Relaxed structures from a DFT study of these cases:
- MoCl5 adsorbed on a full inhibitor layer of trimethoxy(propyl)silane (bound by Si(nPr)(OMe)3 → SiC6H15O3* + ½ H2; 1.8 per nm²) on bare Pt(111)
- the reaction MoCl5 → MoCl4* + Cl* at a full inhibitor layer of trimethoxy(propyl)silane (bound by Si(nPr)(OMe)3 → SiC6H15O3* + ½ H2; 1.8 per nm²) on bare Pt(111)
- the reaction MoCl5 → MoCl5* (between the inhibitors) at a full inhibitor layer of trimethoxy(propyl)silane (bound by Si(nPr)(OMe)3 → SiC6H15O3* + ½ H2; 1.8 per nm²) on bare Pt(111)
- MoCl5 adsorbed on a full inhibitor layer of trimethoxy(propyl)silane (bound by Si(nPr)(OMe)3 → SiC6H15O3* + ½ H2; 1.8 per nm²), less one molecule per cell, on bare Pt(111)
- the reaction MoCl5 → MoCl4* + Cl* at a full inhibitor layer of trimethoxy(propyl)silane (bound by Si(nPr)(OMe)3 → SiC6H15O3* + ½ H2; 1.8 per nm²), less one molecule per cell, on bare Pt(111)

They can include metastable forms and reference structures, such as a clean host or a free molecule. Learned potentials proposed many of the starting structures, and made any amorphous part.

A slab (C18Cl5H45MoO9Pt100Si3, net moment 2.1 μB), relaxed in r2SCAN+rVV10 with the first 50 atoms held:
181
Lattice="13.878 0 0 -6.939 12.0187 0 0 0 30" pbc="T T F"
Pt 0 1.602 6
Pt 2.776 1.602 6
Pt 5.551 1.602 6
Pt 8.327 1.602 6
Pt 11.102 1.602 6
Pt -1.388 4.006 6
Pt 1.388 4.006 6
Pt 4.163 4.006 6
Pt 6.939 4.006 6
Pt 9.715 4.006 6
Pt -2.776 6.41 6
Pt 0 6.41 6
Pt 2.776 6.41 6
Pt 5.551 6.41 6
Pt 8.327 6.41 6
Pt -4.163 8.814 6
Pt -1.388 8.814 6
Pt 1.388 8.814 6
Pt 4.163 8.814 6
Pt 6.939 8.814 6
Pt -5.551 11.217 6
Pt -2.776 11.217 6
Pt 0 11.217 6
Pt 2.776 11.217 6
Pt 5.551 11.217 6
Pt 1.388 0.801 8.266
Pt 4.163 0.801 8.266
Pt 6.939 0.801 8.266
Pt 9.715 0.801 8.266
Pt 12.49 0.801 8.266
Pt 0 3.205 8.266
Pt 2.776 3.205 8.266
Pt 5.551 3.205 8.266
Pt 8.327 3.205 8.266
Pt 11.102 3.205 8.266
Pt -1.388 5.609 8.266
Pt 1.388 5.609 8.266
Pt 4.163 5.609 8.266
Pt 6.939 5.609 8.266
Pt 9.715 5.609 8.266
Pt -2.776 8.012 8.266
Pt 0 8.012 8.266
Pt 2.776 8.012 8.266
Pt 5.551 8.012 8.266
Pt 8.327 8.012 8.266
Pt -4.163 10.416 8.266
Pt -1.388 10.416 8.266
Pt 1.388 10.416 8.266
Pt 4.163 10.416 8.266
Pt 6.939 10.416 8.266
Pt 2.772 0.003 10.501
Pt 5.571 0.003 10.457
Pt -1.391 2.412 10.507
Pt 4.153 2.413 10.517
Pt 6.968 2.396 10.483
Pt 9.731 2.388 10.536
Pt 5.523 4.801 10.487
Pt 8.346 4.812 10.461
Pt -2.747 4.858 10.53
Pt 1.352 7.183 10.501
Pt 4.131 7.206 10.483
Pt 6.939 7.203 10.46
Pt -5.529 9.592 10.498
Pt -2.766 9.609 10.519
Pt -0.015 9.588 10.505
Pt 2.768 9.614 10.497
Pt 5.543 9.637 10.519
Pt 1.435 12.008 10.51
Pt 1.407 2.396 10.577
Pt 0.018 4.788 10.552
Pt 2.75 4.785 10.565
Pt -4.114 7.227 10.604
Pt -6.923 11.993 10.565
Pt 4.204 12.012 10.576
Pt -1.413 7.225 10.677
Pt 5.574 1.652 12.734
Pt 6.951 4.026 12.715
Pt 9.731 4.03 12.741
Pt 5.517 6.41 12.748
Pt 8.272 6.372 12.734
Pt 6.869 8.753 12.719
Pt 0.052 11.22 12.74
Pt -2.689 11.258 12.701
Pt -0.022 1.609 12.788
Pt 8.36 1.623 12.821
Pt 11.135 1.596 12.833
Pt -1.409 4.022 12.8
Pt 4.167 4.026 12.822
Pt 2.743 6.406 12.798
Pt -4.194 8.705 12.811
Pt 1.387 8.768 12.764
Pt 4.137 8.764 12.768
Pt -5.631 11.218 12.773
Pt 2.787 11.159 12.822
Pt 2.757 1.592 12.85
Pt -0.013 6.379 12.857
Pt -1.37 8.775 12.931
Pt 1.362 3.995 13.022
Pt 5.542 11.162 13.018
Pt -2.836 6.378 13.257
Cl -4.686 10.076 14.701
Mo 5.67 0.158 14.833
H 8.996 4.701 15.035
H 8.063 7.065 14.971
H 6.708 9.13 15.029
Cl 7.775 1.369 15.142
C 1.329 3.772 15.099
O 4.239 4.107 15.092
H 6.287 4.218 15.15
Cl -1.296 9.789 15.142
C 5.791 11.095 15.103
Cl 3.43 1.077 15.195
O 11.106 1.407 15.197
H -0.805 3.788 15.166
O 2.927 11.048 15.214
H 1.4 2.69 15.253
C -3.133 5.98 15.301
H 6.665 11.733 15.292
H 10.728 3.384 15.386
H -2.454 5.121 15.373
H 1.7 9.411 15.361
H -0.084 5.344 15.561
O 2.667 6.209 15.619
H 4.677 6.774 15.611
H 3.476 8.066 15.619
C 0.025 4.267 15.714
C 9.349 5.48 15.729
H 5.091 9.142 15.677
C 6.026 9.704 15.681
Si 4.258 11.87 15.748
C 5.466 3.934 15.815
Si 2.817 4.593 15.816
C 8.254 6.521 15.908
C 10.746 2.512 16.031
C 3.71 7.086 16.027
C 2.048 10.233 15.994
H 5.577 2.888 16.102
H 7.315 6.049 16.203
H 1.187 10.82 16.318
H 9.754 2.373 16.462
O -0.866 7.263 16.46
H 8.522 7.277 16.644
H 5.469 4.563 16.707
H 9.489 4.956 16.687
Si -2.461 7.041 16.676
H 11.487 2.641 16.82
O -3.363 8.379 16.888
H 2.573 9.832 16.864
H 3.774 7.135 17.119
C 6.629 9.733 17.086
H 7.61 10.214 17.07
Cl 5.779 0.249 17.236
C -0.117 3.935 17.2
H 1.044 7.206 17.165
H -0.052 2.856 17.37
O 3.047 4.383 17.42
O 4.223 11.888 17.377
C 0.08 7.628 17.451
H 0.166 8.719 17.504
H 6.762 8.715 17.459
H -3.555 10.322 17.489
H -1.077 4.292 17.577
H 9.154 0.41 17.684
H 0.66 4.419 17.793
H 5.991 10.279 17.781
H 2.341 2.472 17.867
H 4.105 2.636 17.857
C -3.127 9.389 17.857
H -2.06 9.558 18.023
C 3.17 3.142 18.108
O -2.541 6.167 18.076
C 10.084 0.241 18.232
H -0.206 7.241 18.434
H 9.468 6.842 18.716
H 10.35 1.154 18.768
H -3.601 9.125 18.808
H 9.808 5.12 18.98
C 10.249 6.121 18.976
H 2.982 11.46 18.957
H 3.154 3.354 19.177
H -3.27 6.342 19.985

A slab (C18H45O9Pt100Si3), relaxed in r2SCAN+rVV10 with the first 50 atoms held:
175
Lattice="13.878 0 0 -6.939 12.0187 0 0 0 27.5" pbc="T T F"
Pt 0 1.602 6
Pt 2.776 1.602 6
Pt 5.551 1.602 6
Pt 8.327 1.602 6
Pt 11.102 1.602 6
Pt -1.388 4.006 6
Pt 1.388 4.006 6
Pt 4.163 4.006 6
Pt 6.939 4.006 6
Pt 9.715 4.006 6
Pt -2.776 6.41 6
Pt 0 6.41 6
Pt 2.776 6.41 6
Pt 5.551 6.41 6
Pt 8.327 6.41 6
Pt -4.163 8.814 6
Pt -1.388 8.814 6
Pt 1.388 8.814 6
Pt 4.163 8.814 6
Pt 6.939 8.814 6
Pt -5.551 11.217 6
Pt -2.776 11.217 6
Pt 0 11.217 6
Pt 2.776 11.217 6
Pt 5.551 11.217 6
Pt 1.388 0.801 8.266
Pt 4.163 0.801 8.266
Pt 6.939 0.801 8.266
Pt 9.715 0.801 8.266
Pt 12.49 0.801 8.266
Pt 0 3.205 8.266
Pt 2.776 3.205 8.266
Pt 5.551 3.205 8.266
Pt 8.327 3.205 8.266
Pt 11.102 3.205 8.266
Pt -1.388 5.609 8.266
Pt 1.388 5.609 8.266
Pt 4.163 5.609 8.266
Pt 6.939 5.609 8.266
Pt 9.715 5.609 8.266
Pt -2.776 8.012 8.266
Pt 0 8.012 8.266
Pt 2.776 8.012 8.266
Pt 5.551 8.012 8.266
Pt 8.327 8.012 8.266
Pt -4.163 10.416 8.266
Pt -1.388 10.416 8.266
Pt 1.388 10.416 8.266
Pt 4.163 10.416 8.266
Pt 6.939 10.416 8.266
Pt -1.39 2.416 10.51
Pt 1.391 2.41 10.522
Pt 4.168 2.405 10.518
Pt 6.946 2.396 10.492
Pt 9.735 2.4 10.509
Pt -2.768 4.84 10.543
Pt 0.032 4.792 10.547
Pt 5.526 4.802 10.512
Pt 8.32 4.808 10.478
Pt 1.374 7.195 10.5
Pt 4.144 7.215 10.496
Pt 6.931 7.213 10.479
Pt -5.537 9.6 10.504
Pt -2.77 9.605 10.511
Pt -0.014 9.601 10.501
Pt 2.772 9.62 10.512
Pt 5.549 9.632 10.537
Pt -4.168 12.017 10.483
Pt -1.381 12.017 10.486
Pt 1.411 12.007 10.509
Pt 6.924 12.003 10.523
Pt 2.77 4.786 10.573
Pt -4.141 7.206 10.553
Pt -1.406 7.187 10.564
Pt 4.188 12.01 10.567
Pt 0.023 1.574 12.743
Pt 8.289 6.41 12.745
Pt 2.79 1.565 12.767
Pt 5.568 1.58 12.777
Pt 8.31 1.607 12.779
Pt 11.11 1.614 12.804
Pt -1.41 4.036 12.776
Pt 4.162 3.995 12.832
Pt 6.948 4 12.755
Pt 9.695 4.021 12.76
Pt -0.017 6.415 12.802
Pt 2.758 6.421 12.803
Pt 5.526 6.417 12.769
Pt -4.176 8.831 12.81
Pt -1.384 8.81 12.811
Pt 1.372 8.796 12.769
Pt 4.147 8.791 12.783
Pt 6.935 8.797 12.767
Pt -5.526 11.216 12.772
Pt -2.757 11.219 12.762
Pt -0.011 11.21 12.779
Pt 2.752 11.214 12.809
Pt 1.374 3.984 12.988
Pt 5.582 11.181 12.989
Pt -2.842 6.442 13.091
C 1.278 3.651 15.044
H -0.859 3.844 15.017
H 7.914 6.824 14.964
H 6.772 9.187 15.003
H 1.274 2.553 15.141
O 4.193 3.859 15.107
C 5.8 11.12 15.075
O 11.25 1.512 15.191
C -3.016 6.413 15.18
H 9.35 4.852 15.253
H 2.453 9.311 15.337
O 2.849 11.34 15.25
H 6.679 11.752 15.269
H 6.157 4.413 15.415
H -2.16 5.766 15.418
H -2.597 11.001 15.433
H 5.834 2.663 15.454
H 10.863 3.488 15.452
H -0.017 5.288 15.549
H 0.734 7.616 15.471
C -0.016 4.2 15.642
H 4.528 6.711 15.617
H 5.132 9.125 15.605
O -3.663 9.218 15.57
C 6.048 9.726 15.649
H -4.355 11.139 15.648
H 9.448 2.437 15.67
O -1.087 8.557 15.692
H 1.102 10.394 15.726
Si 4.305 11.966 15.725
C 5.458 3.644 15.755
C 9.617 5.758 15.809
C 10.521 2.541 15.863
Si 2.787 4.265 15.908
C 8.362 6.607 15.947
C 2.174 10.235 15.852
Si -2.609 8.035 15.99
C -3.468 10.577 15.95
O 2.705 5.868 16.156
C 0.03 7.88 16.265
H 8.549 7.573 16.415
H 7.602 6.079 16.531
C 3.846 6.657 16.475
H 3.573 1.693 16.674
H 3.501 7.665 16.71
H 5.332 3.692 16.838
H 9.926 5.422 16.812
H -0.268 6.97 16.792
H 10.729 2.511 16.934
H 2.426 10.157 16.914
H 0.516 8.536 16.992
H -3.323 10.663 17.034
C -0.286 3.781 17.086
C 6.622 9.747 17.065
H 7.595 10.247 17.071
H -0.376 2.693 17.164
H 4.377 6.257 17.345
O 2.964 3.567 17.389
H -1.224 4.221 17.435
H 6.768 8.728 17.431
O 4.31 11.967 17.362
C 3.041 2.153 17.516
H 2.038 1.718 17.57
O -2.634 7.837 17.624
H 9.254 0.49 17.699
H 0.509 4.106 17.761
H 5.966 10.276 17.758
C 10.177 0.259 18.24
H -4.425 8.736 18.191
H 3.576 1.92 18.438
C -3.721 7.963 18.515
H 9.61 7.018 18.607
H 10.451 1.119 18.854
H 3.054 11.425 18.898
H -3.33 8.234 19.497

A slab (C12Cl5H30MoO6Pt100Si2, net moment 2.2 μB), relaxed in r2SCAN+rVV10 with the first 50 atoms held:
156
Lattice="13.878 0 0 -6.939 12.0187 0 0 0 25" pbc="T T F"
Pt 0 1.602 6
Pt 2.776 1.602 6
Pt 5.551 1.602 6
Pt 8.327 1.602 6
Pt 11.102 1.602 6
Pt -1.388 4.006 6
Pt 1.388 4.006 6
Pt 4.163 4.006 6
Pt 6.939 4.006 6
Pt 9.715 4.006 6
Pt -2.776 6.41 6
Pt 0 6.41 6
Pt 2.776 6.41 6
Pt 5.551 6.41 6
Pt 8.327 6.41 6
Pt -4.163 8.814 6
Pt -1.388 8.814 6
Pt 1.388 8.814 6
Pt 4.163 8.814 6
Pt 6.939 8.814 6
Pt -5.551 11.217 6
Pt -2.776 11.217 6
Pt 0 11.217 6
Pt 2.776 11.217 6
Pt 5.551 11.217 6
Pt 1.388 0.801 8.266
Pt 4.163 0.801 8.266
Pt 6.939 0.801 8.266
Pt 9.715 0.801 8.266
Pt 12.49 0.801 8.266
Pt 0 3.205 8.266
Pt 2.776 3.205 8.266
Pt 5.551 3.205 8.266
Pt 8.327 3.205 8.266
Pt 11.102 3.205 8.266
Pt -1.388 5.609 8.266
Pt 1.388 5.609 8.266
Pt 4.163 5.609 8.266
Pt 6.939 5.609 8.266
Pt 9.715 5.609 8.266
Pt -2.776 8.012 8.266
Pt 0 8.012 8.266
Pt 2.776 8.012 8.266
Pt 5.551 8.012 8.266
Pt 8.327 8.012 8.266
Pt -4.163 10.416 8.266
Pt -1.388 10.416 8.266
Pt 1.388 10.416 8.266
Pt 4.163 10.416 8.266
Pt 6.939 10.416 8.266
Pt 2.773 0.022 10.518
Pt 5.556 0.007 10.493
Pt 1.407 2.39 10.516
Pt 6.922 2.391 10.491
Pt 9.739 2.406 10.494
Pt 12.482 2.395 10.53
Pt -2.765 4.826 10.53
Pt 0.016 4.816 10.504
Pt 2.786 4.814 10.49
Pt 5.532 4.798 10.496
Pt 8.324 4.798 10.48
Pt -4.135 7.194 10.541
Pt 4.176 7.239 10.522
Pt 6.957 7.2 10.48
Pt -5.529 9.608 10.479
Pt -2.76 9.612 10.499
Pt -0.002 9.595 10.515
Pt 2.803 9.593 10.539
Pt 1.431 11.997 10.495
Pt 4.207 12.009 10.544
Pt 6.93 11.996 10.526
Pt 4.151 2.39 10.566
Pt -1.397 7.193 10.574
Pt 1.373 7.239 10.576
Pt 5.556 9.614 10.553
Pt 8.307 1.619 12.724
Pt -0.016 11.256 12.731
Pt 0.038 1.637 12.759
Pt 5.538 1.611 12.827
Pt -1.379 4.009 12.77
Pt 1.399 4.01 12.767
Pt 4.169 4.012 12.814
Pt 6.946 4.006 12.77
Pt 9.69 4.011 12.761
Pt 0 6.386 12.847
Pt 2.8 6.362 12.77
Pt 5.586 6.369 12.766
Pt 8.321 6.382 12.778
Pt -4.163 8.807 12.781
Pt -1.415 8.822 12.817
Pt 7.009 8.76 12.755
Pt -5.492 11.196 12.756
Pt -2.774 11.213 12.764
Pt 2.769 11.254 12.778
Pt 11.096 1.653 12.861
Pt 1.375 8.817 12.86
Pt 4.19 8.767 12.91
Pt 5.616 11.231 12.904
Pt 2.773 1.597 12.987
Pt -2.818 6.383 12.992
H 0.506 1.714 15.021
Mo 3.859 10.655 14.991
C 2.652 1.482 15.07
H 8.845 5.981 15.15
C -2.882 6.159 15.076
Cl 1.544 9.642 15.14
Cl 10.647 1.184 15.169
O 5.546 1.515 15.157
H -2.637 5.094 15.194
O -0.082 6.365 15.169
H -4.472 8.5 15.153
O -1.425 8.706 15.193
H 2.652 0.399 15.269
Cl 4.487 8.345 15.297
Cl 6.207 11.136 15.279
H 7.368 2.5 15.381
H 1.747 5.471 15.404
H 7.41 0.729 15.543
H 1.361 3.174 15.482
O 4.15 3.85 15.544
H 5.94 4.898 15.532
C 1.359 2.087 15.621
H -1.051 10.675 15.61
Si -1.451 7.138 15.705
H -2.764 10.197 15.7
C 6.842 1.629 15.782
Si 4.178 2.236 15.79
C 9.652 6.426 15.758
C 1.142 6.219 15.92
C -1.74 9.893 15.931
H 1.681 7.165 15.957
C 9.316 7.878 16.059
C 5.05 4.779 16.158
H 4.54 5.738 16.228
H 8.287 7.981 16.41
H 9.644 5.854 16.697
H -3.899 8.295 16.823
H 6.726 1.728 16.863
H 0.908 5.878 16.93
H -1.626 9.703 16.999
C 1.074 1.735 17.082
H 1.082 0.653 17.229
H 5.332 4.439 17.158
O -1.381 7.246 17.332
Cl 3.537 10.855 17.313
O 4.312 2.048 17.413
H 0.081 2.092 17.361
H 3.548 0.126 17.695
H -1.476 5.178 17.669
H 5.315 0.274 17.85
H 1.807 2.183 17.755
C 4.359 0.774 18.041
C -1.579 6.133 18.197
H -2.576 6.181 18.639
H -0.835 6.175 18.993
H 4.251 0.922 19.115

A slab (C12Cl5H30MoO6Pt100Si2, net moment 1 μB), relaxed in r2SCAN+rVV10 with the first 50 atoms held:
156
Lattice="13.878 0 0 -6.939 12.0187 0 0 0 25" pbc="T T F"
Pt 0 1.602 6
Pt 2.776 1.602 6
Pt 5.551 1.602 6
Pt 8.327 1.602 6
Pt 11.102 1.602 6
Pt -1.388 4.006 6
Pt 1.388 4.006 6
Pt 4.163 4.006 6
Pt 6.939 4.006 6
Pt 9.715 4.006 6
Pt -2.776 6.41 6
Pt 0 6.41 6
Pt 2.776 6.41 6
Pt 5.551 6.41 6
Pt 8.327 6.41 6
Pt -4.163 8.814 6
Pt -1.388 8.814 6
Pt 1.388 8.814 6
Pt 4.163 8.814 6
Pt 6.939 8.814 6
Pt -5.551 11.217 6
Pt -2.776 11.217 6
Pt 0 11.217 6
Pt 2.776 11.217 6
Pt 5.551 11.217 6
Pt 1.388 0.801 8.266
Pt 4.163 0.801 8.266
Pt 6.939 0.801 8.266
Pt 9.715 0.801 8.266
Pt 12.49 0.801 8.266
Pt 0 3.205 8.266
Pt 2.776 3.205 8.266
Pt 5.551 3.205 8.266
Pt 8.327 3.205 8.266
Pt 11.102 3.205 8.266
Pt -1.388 5.609 8.266
Pt 1.388 5.609 8.266
Pt 4.163 5.609 8.266
Pt 6.939 5.609 8.266
Pt 9.715 5.609 8.266
Pt -2.776 8.012 8.266
Pt 0 8.012 8.266
Pt 2.776 8.012 8.266
Pt 5.551 8.012 8.266
Pt 8.327 8.012 8.266
Pt -4.163 10.416 8.266
Pt -1.388 10.416 8.266
Pt 1.388 10.416 8.266
Pt 4.163 10.416 8.266
Pt 6.939 10.416 8.266
Pt 2.796 0.013 10.514
Pt 5.585 0.002 10.503
Pt -1.361 2.404 10.488
Pt 1.437 2.384 10.507
Pt 6.944 2.386 10.504
Pt 9.746 2.406 10.489
Pt -2.754 4.825 10.544
Pt 2.801 4.816 10.49
Pt 5.549 4.81 10.503
Pt 8.334 4.799 10.477
Pt -4.134 7.195 10.531
Pt 1.383 7.2 10.541
Pt 4.185 7.243 10.516
Pt 6.959 7.207 10.484
Pt -5.532 9.603 10.482
Pt -2.744 9.613 10.496
Pt 0.026 9.581 10.535
Pt 2.796 9.604 10.521
Pt 5.554 9.632 10.547
Pt 1.44 11.996 10.5
Pt 6.929 11.982 10.52
Pt 11.134 0.018 10.598
Pt 4.178 2.394 10.563
Pt -0.004 4.794 10.554
Pt -1.391 7.197 10.576
Pt 0.101 1.582 12.704
Pt 8.383 1.577 12.749
Pt 9.679 4.015 12.726
Pt 11.156 1.543 12.809
Pt 5.607 1.587 12.826
Pt -1.297 4.001 12.81
Pt 1.48 4.005 12.761
Pt 4.223 4.011 12.814
Pt 6.965 4.006 12.768
Pt 0.053 6.389 12.84
Pt 2.855 6.384 12.781
Pt 5.593 6.413 12.791
Pt 8.325 6.394 12.779
Pt -4.141 8.819 12.763
Pt -1.372 8.822 12.821
Pt 7.012 8.763 12.782
Pt -5.46 11.186 12.751
Pt -2.726 11.208 12.768
Pt 0.047 11.23 12.766
Pt 1.423 8.794 12.851
Pt 4.209 8.762 12.884
Pt 2.796 11.186 12.861
Pt 2.83 1.578 12.966
Pt -2.808 6.411 12.971
Pt 5.647 11.163 12.959
Cl 11.708 2.851 14.801
H 0.553 1.621 14.987
Mo 4.047 10.106 14.992
C 2.701 1.483 15.052
C -2.952 6.322 15.062
H 8.763 6.336 15.092
H -4.331 8.806 15.075
O 5.576 1.59 15.166
H -2.798 5.251 15.234
O -0.115 6.401 15.163
O -1.395 8.768 15.153
Cl 1.825 8.974 15.218
H 2.738 0.407 15.278
H 7.345 2.676 15.349
H 1.348 3.138 15.346
O 4.129 3.917 15.371
H 1.823 5.775 15.402
Cl 6.14 11.232 15.355
H 7.474 0.917 15.579
C 1.384 2.064 15.563
H -2.306 10.555 15.607
H -0.521 10.564 15.641
Si 4.193 2.321 15.739
H 5.937 4.898 15.706
H 4.48 5.907 15.691
C 9.599 6.723 15.71
Si -1.466 7.21 15.686
C 6.863 1.795 15.785
C -1.415 9.991 15.898
C 4.889 4.951 16.014
C 0.927 5.893 16.014
C -4.504 8.202 15.983
Cl 3.006 11.883 16.072
H 8.346 8.394 16.296
H 0.624 4.922 16.412
Cl 4.794 8.516 16.502
H 9.519 6.169 16.657
H 1.129 6.595 16.824
H -3.829 8.576 16.759
H 6.742 1.932 16.861
C 1.095 1.809 17.041
H -1.428 9.769 16.966
H 4.806 4.854 17.098
H 1.138 0.74 17.267
H 0.086 2.151 17.281
O -1.396 7.329 17.313
O 4.316 2.267 17.373
H -1.857 5.307 17.637
H 1.803 2.329 17.689
H 5.299 0.481 17.816
H 3.524 0.414 17.904
C 4.4 1.042 18.09
C -1.626 6.227 18.185
H -0.734 6.058 18.791
H -2.464 6.461 18.843
H 4.443 1.277 19.153
